Relaxed structures: Im-3m Nb(110) on P63mc AlN(11-20)

10 cells of Nb(110) on 3 of AlN(11-20), with [3-31] along [1-101]; the film is strained by +4.6% and −0.1% in the plane and −3.2% along its normal. The learned potential PET-MAD placed the film on the substrate, for up to three pairs of terminations. DFT then relaxed up to 6 Å on each side of the interface, with the rest of the substrate held and the rest of the film rigid, and the same atoms of each slab alone.

The interface (Al72N72Nb50), relaxed in r2SCAN+rVV10:
194
Lattice="4.9718 5.3721 0 -9.9436 5.3721 0 0 0 43.2" pbc="T T F"
N -4.349 4.478 7.611
N 0.623 4.478 7.611
N -6.837 6.269 7.609
N -1.865 6.269 7.609
N 3.107 6.269 7.609
N -4.349 9.85 7.611
Al -0.103 0.734 7.781
Al -7.559 4.64 7.778
Al -2.587 4.64 7.778
Al 2.385 4.64 7.778
Al -5.074 6.106 7.781
Al -0.103 6.106 7.781
Al -2.484 1.804 9.093
N 0.591 1.79 9.13
Al -4.971 3.568 9.092
N -1.895 3.582 9.128
Al 0.001 3.568 9.092
N 3.077 3.582 9.128
Al -7.456 7.176 9.093
N -4.381 7.162 9.13
Al -2.484 7.176 9.093
N 0.591 7.162 9.13
Al -4.971 8.94 9.092
N -1.895 8.954 9.128
Al -0.009 0.891 10.705
Al -7.466 4.482 10.704
N -4.394 4.468 10.685
Al -2.494 4.482 10.704
N 0.577 4.468 10.685
Al 2.478 4.482 10.704
N -6.881 6.277 10.686
Al -4.981 6.263 10.705
N -1.909 6.277 10.686
Al -0.009 6.263 10.705
N 3.063 6.277 10.686
N -4.394 9.84 10.685
Al -2.494 1.794 12.24
N 0.582 1.79 12.238
Al -4.98 3.579 12.24
N -1.904 3.582 12.237
Al -0.009 3.579 12.24
N 3.068 3.582 12.237
Al -7.466 7.166 12.24
N -4.39 7.162 12.238
Al -2.494 7.166 12.24
N 0.582 7.162 12.238
Al -4.98 8.951 12.24
N -1.904 8.954 12.237
Al -0.008 0.895 13.787
Al -7.466 4.477 13.787
N -4.392 4.477 13.787
Al -2.494 4.477 13.787
N 0.58 4.477 13.787
Al 2.478 4.477 13.787
N -6.878 6.267 13.787
Al -4.98 6.267 13.787
N -1.906 6.267 13.787
Al -0.008 6.267 13.787
N 3.066 6.267 13.787
N -4.392 9.849 13.787
Al -2.494 1.791 15.337
N 0.58 1.791 15.337
Al -4.98 3.581 15.337
N -1.906 3.581 15.337
Al -0.008 3.581 15.337
N 3.066 3.581 15.337
Al -7.466 7.163 15.337
N -4.392 7.163 15.337
Al -2.494 7.163 15.337
N 0.58 7.163 15.337
Al -4.98 8.954 15.337
N -1.906 8.954 15.337
Al -0.008 0.895 16.888
Al -7.466 4.477 16.888
N -4.392 4.477 16.888
Al -2.494 4.477 16.888
N 0.58 4.477 16.888
Al 2.478 4.477 16.888
N -6.878 6.267 16.888
Al -4.98 6.267 16.888
N -1.906 6.267 16.888
Al -0.008 6.267 16.888
N 3.066 6.267 16.888
N -4.392 9.849 16.888
Al -2.494 1.791 18.439
N 0.58 1.791 18.439
Al -4.98 3.581 18.439
N -1.906 3.581 18.439
Al -0.008 3.581 18.439
N 3.066 3.581 18.439
Al -7.466 7.163 18.439
N -4.392 7.163 18.439
Al -2.494 7.163 18.439
N 0.58 7.163 18.439
Al -4.98 8.954 18.439
N -1.906 8.954 18.439
Al -0.007 0.897 19.999
Al -7.465 4.48 19.986
N -4.389 4.481 19.986
Al -2.491 4.47 19.996
N 0.582 4.472 19.991
Al 2.479 4.473 20.005
N -6.878 6.272 19.992
Al -4.979 6.271 20.002
N -1.903 6.261 19.975
Al -0.006 6.264 19.986
N 3.068 6.262 19.991
N -4.391 9.85 19.985
Al -2.496 1.775 21.539
Al -4.978 3.584 21.527
Al -0.004 3.572 21.535
Al -7.465 7.167 21.541
Al -2.495 7.163 21.506
N 0.583 7.164 21.536
Al -4.989 8.957 21.525
N -1.902 8.951 21.537
N 0.576 1.782 21.57
N -1.902 3.563 21.55
N 3.065 3.583 21.576
N -4.384 7.176 21.562
N -1.887 6.208 22.999
N -4.391 9.888 23.041
Al -2.494 4.436 23.123
Al -7.474 4.492 23.078
N -4.377 4.507 23.055
N 0.61 4.473 23.077
N 3.033 6.25 23.107
N -6.824 6.257 23.056
Al -0.006 6.257 23.081
Al -0.042 0.919 23.156
Al 2.506 4.441 23.191
Al -4.929 6.297 23.158
Al -2.318 7.108 24.53
Al -2.668 1.75 24.616
Al -0.011 3.569 24.571
Al -5.087 3.694 24.563
Al -7.442 7.068 24.598
N 0.398 7.222 24.637
Al -4.829 9.016 24.6
N -1.976 8.985 24.634
N 0.618 1.773 24.699
N -1.896 3.529 24.667
N 3.123 3.525 24.782
N -4.266 7.16 24.769
Nb -3.728 5.505 26.594
Nb -0.731 5.509 26.626
Nb -6.705 5.245 26.655
Nb 2.435 5.247 26.74
Nb -9.57 5.628 26.66
Nb -5.786 7.898 26.708
Nb -2.873 8.25 26.733
Nb -4.551 2.57 26.848
Nb 1.294 2.769 26.773
Nb -1.625 2.853 26.797
Nb -5.703 4.061 28.945
Nb -2.717 4.101 28.946
Nb 3.304 4.072 28.946
Nb -4.686 6.713 28.946
Nb -1.683 6.769 28.907
Nb -0.676 1.396 28.983
Nb 0.302 4.109 28.968
Nb -7.656 6.747 28.974
Nb 1.347 6.745 28.98
Nb -3.713 9.442 28.967
Nb -4.68 2.732 31.184
Nb -1.697 2.732 31.184
Nb 1.286 2.732 31.184
Nb -9.652 5.418 31.184
Nb -6.669 5.418 31.184
Nb -3.686 5.418 31.184
Nb -0.703 5.418 31.184
Nb 2.28 5.418 31.184
Nb -5.675 8.104 31.184
Nb -2.692 8.104 31.184
Nb -0.7 1.391 33.468
Nb -5.672 4.077 33.468
Nb -2.688 4.077 33.468
Nb 0.295 4.077 33.468
Nb 3.278 4.077 33.468
Nb -7.66 6.763 33.468
Nb -4.677 6.763 33.468
Nb -1.694 6.763 33.468
Nb 1.289 6.763 33.468
Nb -3.683 9.449 33.468
Nb -4.675 2.733 35.625
Nb -1.692 2.733 35.625
Nb 1.291 2.733 35.625
Nb -9.646 5.419 35.625
Nb -6.663 5.419 35.625
Nb -3.68 5.419 35.625
Nb -0.697 5.419 35.625
Nb 2.286 5.419 35.625
Nb -5.669 8.105 35.625
Nb -2.686 8.105 35.625

The strained slab of Im-3m Nb(110) alone (Nb50), relaxed in r2SCAN+rVV10:
50
Lattice="4.9718 5.3721 0 -9.9436 5.3721 0 0 0 22.4" pbc="T T F"
Nb -4.635 2.669 6.793
Nb -1.647 2.669 6.792
Nb 1.333 2.669 6.792
Nb -9.604 5.355 6.792
Nb -6.621 5.354 6.792
Nb -3.637 5.354 6.792
Nb -0.655 5.354 6.792
Nb 2.326 5.353 6.793
Nb -5.627 8.04 6.792
Nb -2.644 8.04 6.792
Nb -0.655 1.325 8.952
Nb -5.627 4.011 8.953
Nb -2.644 4.011 8.952
Nb 0.339 4.011 8.953
Nb 3.322 4.011 8.952
Nb -7.616 6.697 8.952
Nb -4.633 6.697 8.952
Nb -1.649 6.697 8.953
Nb 1.333 6.697 8.952
Nb -3.638 9.383 8.952
Nb -4.633 2.668 11.201
Nb -1.649 2.668 11.201
Nb 1.334 2.668 11.201
Nb -9.604 5.354 11.201
Nb -6.621 5.354 11.201
Nb -3.638 5.354 11.201
Nb -0.655 5.354 11.201
Nb 2.328 5.354 11.201
Nb -5.627 8.04 11.201
Nb -2.644 8.04 11.201
Nb -0.652 1.327 13.485
Nb -5.624 4.013 13.485
Nb -2.641 4.013 13.485
Nb 0.342 4.013 13.485
Nb 3.325 4.013 13.485
Nb -7.613 6.699 13.485
Nb -4.629 6.699 13.485
Nb -1.646 6.699 13.485
Nb 1.337 6.699 13.485
Nb -3.635 9.385 13.485
Nb -4.627 2.669 15.642
Nb -1.644 2.669 15.642
Nb 1.339 2.669 15.642
Nb -9.599 5.355 15.642
Nb -6.616 5.355 15.642
Nb -3.633 5.355 15.642
Nb -0.65 5.355 15.642
Nb 2.333 5.355 15.642
Nb -5.621 8.041 15.642
Nb -2.638 8.041 15.642
